Relaxed structures: Fm-3m PbS(110) on P63/mmc SrIn2P2(10-10)

3 cells of PbS(110) on 1 of SrIn2P2(10-10), with [1-10] along [1-210]; the film is strained by +0.3% and −2.3% in the plane and +1.6% along its normal. The learned potential PET-MAD placed the film on the substrate, for up to three pairs of terminations. DFT then relaxed up to 6 Å on each side of the interface, with the rest of the substrate held and the rest of the film rigid, and the same atoms of each slab alone.

The interface (28 In, 28 P, 33 Pb, 33 S and 14 Sr atoms), relaxed in r2SCAN+rVV10:
136
Lattice="4.1076 0 0 0 17.8801 0 0 0 61.44" pbc="T T F"
In 0.003 14.798 6.734
In 4.106 12.035 6.751
P 2.053 10.722 7.402
P 2.055 16.114 7.385
Sr 4.106 0.213 8.63
Sr 4.107 8.73 8.631
P 2.052 1.941 9.767
P 2.054 7.002 9.763
In 2.051 12.015 9.823
In 2.054 14.823 9.815
In 4.105 3.091 10.883
In 0 5.859 10.88
P 4.105 10.882 10.952
P 0 15.947 10.951
Sr 2.053 0.072 12.148
Sr 2.051 8.865 12.145
P 0 1.946 13.338
P 0 6.994 13.338
In 0 12.021 13.338
In 0 14.8 13.338
In 2.054 3.081 14.523
In 2.054 5.859 14.523
P 2.054 10.886 14.523
P 2.054 15.934 14.523
Sr 0 0 15.709
Sr 0 8.94 15.709
P 2.054 1.946 16.895
P 2.054 6.994 16.895
In 2.054 12.021 16.895
In 2.054 14.8 16.895
In 0 3.081 18.081
In 0 5.859 18.081
P 0 10.886 18.081
P 0 15.934 18.081
Sr 2.054 0 19.266
Sr 2.054 8.94 19.266
P 0 1.946 20.452
P 0 6.994 20.452
In 0 12.021 20.452
In 0 14.8 20.452
In 2.054 3.081 21.638
In 2.054 5.859 21.638
P 2.054 10.886 21.638
P 2.054 15.934 21.638
Sr 0 0 22.824
Sr 0 8.94 22.824
P 2.054 1.946 24.009
P 2.054 6.994 24.009
In 2.054 12.021 24.009
In 2.054 14.8 24.009
In 0 3.081 25.195
In 0 5.859 25.195
P 0 10.886 25.195
P 0 15.934 25.195
Sr 2.053 17.711 26.408
Sr 2.053 9.183 26.55
P 4.104 1.779 27.5
P 4.105 7.124 27.638
In 4.107 12.174 27.562
In 4.106 14.925 27.713
In 2.051 5.515 27.9
In 2.05 2.803 28.581
P 2.053 11.159 28.777
P 2.052 16.016 28.894
In 4.101 6.495 30.28
Sr 4.106 17.585 30.309
Sr 4.106 10.072 30.547
P 2.042 2.241 31.122
In 4.098 3.889 31.204
P 2.047 7.758 31.242
S 4.069 16.729 33.341
S 4.068 10.802 33.443
Pb 4.065 13.53 33.386
Pb 4.046 7.571 33.521
Pb 4.063 1.621 33.667
S 4.069 4.749 33.653
S 2.012 13.655 35.268
Pb 2.013 16.616 35.343
Pb 2.012 10.591 35.427
S 2.017 1.712 35.593
Pb 2.012 4.703 35.618
S 2.02 7.679 35.615
Pb 4.065 7.698 37.723
S 4.069 10.739 37.709
S 4.07 16.618 37.698
Pb 4.068 1.668 37.779
S 4.07 4.712 37.779
Pb 4.069 13.641 37.763
S 2.016 1.728 39.816
Pb 2.016 4.708 39.816
S 2.016 7.688 39.816
Pb 2.016 10.668 39.816
S 2.016 13.648 39.816
Pb 2.016 16.628 39.816
Pb 4.07 1.728 41.952
S 4.07 4.708 41.952
Pb 4.07 7.688 41.952
S 4.07 10.668 41.952
Pb 4.07 13.648 41.952
S 4.07 16.628 41.952
S 2.016 1.728 44.087
Pb 2.016 4.708 44.087
S 2.016 7.688 44.087
Pb 2.016 10.668 44.087
S 2.016 13.648 44.087
Pb 2.016 16.628 44.087
Pb 4.07 1.728 46.222
S 4.07 4.708 46.222
Pb 4.07 7.688 46.222
S 4.07 10.668 46.222
Pb 4.07 13.648 46.222
S 4.07 16.628 46.222
S 2.016 1.728 48.357
Pb 2.016 4.708 48.357
S 2.016 7.688 48.357
Pb 2.016 10.668 48.357
S 2.016 13.648 48.357
Pb 2.016 16.628 48.357
Pb 4.07 1.813 50.403
S 4.07 4.584 50.383
Pb 4.07 7.773 50.403
S 4.07 10.544 50.383
Pb 4.07 13.733 50.403
S 4.07 16.504 50.383
Pb 2.014 4.759 52.748
Pb 2.014 10.719 52.748
Pb 2.014 16.679 52.748
S 2.019 1.767 52.819
S 2.019 7.727 52.819
S 2.019 13.687 52.819
S 4.069 4.623 54.623
S 4.069 10.583 54.623
S 4.069 16.543 54.623
Pb 4.072 1.952 54.692
Pb 4.072 7.912 54.692
Pb 4.072 13.873 54.692

The strained slab of Fm-3m PbS(110) alone (33 Pb and 33 S atoms), relaxed in r2SCAN+rVV10:
66
Lattice="4.1076 0 0 0 17.8801 0 0 0 34.56" pbc="T T F"
Pb 4.049 1.49 6.692
Pb 4.051 7.451 6.691
Pb 4.049 13.409 6.691
S 4.05 4.781 6.757
S 4.051 10.739 6.758
S 4.051 16.7 6.757
S 1.996 1.683 8.553
Pb 1.996 4.637 8.628
S 1.997 7.643 8.553
Pb 1.998 10.597 8.629
S 1.995 13.603 8.553
Pb 1.998 16.557 8.628
Pb 4.049 1.658 10.963
S 4.05 4.878 10.985
Pb 4.049 7.618 10.964
S 4.05 10.838 10.986
Pb 4.049 13.578 10.964
S 4.051 16.799 10.985
S 1.996 1.755 13.014
Pb 1.996 4.735 13.014
S 1.996 7.715 13.014
Pb 1.996 10.695 13.014
S 1.996 13.675 13.014
Pb 1.996 16.655 13.014
Pb 4.05 1.755 15.149
S 4.05 4.735 15.149
Pb 4.05 7.715 15.149
S 4.05 10.695 15.149
Pb 4.05 13.675 15.149
S 4.05 16.655 15.149
S 1.996 1.755 17.284
Pb 1.996 4.735 17.284
S 1.996 7.715 17.284
Pb 1.996 10.695 17.284
S 1.996 13.675 17.284
Pb 1.996 16.655 17.284
Pb 4.05 1.755 19.419
S 4.05 4.735 19.419
Pb 4.05 7.715 19.419
S 4.05 10.695 19.419
Pb 4.05 13.675 19.419
S 4.05 16.655 19.419
S 1.996 1.755 21.555
Pb 1.996 4.735 21.555
S 1.996 7.715 21.555
Pb 1.996 10.695 21.555
S 1.996 13.675 21.555
Pb 1.996 16.655 21.555
Pb 4.05 1.841 23.6
S 4.049 4.611 23.581
Pb 4.05 7.801 23.6
S 4.049 10.571 23.581
Pb 4.05 13.761 23.6
S 4.049 16.531 23.581
Pb 1.994 4.786 25.945
Pb 1.994 10.746 25.945
Pb 1.994 16.706 25.945
S 1.998 1.794 26.016
S 1.998 7.754 26.016
S 1.998 13.714 26.016
S 4.048 4.65 27.82
S 4.048 10.61 27.82
S 4.048 16.57 27.82
Pb 4.052 1.98 27.889
Pb 4.052 7.94 27.889
Pb 4.052 13.9 27.889
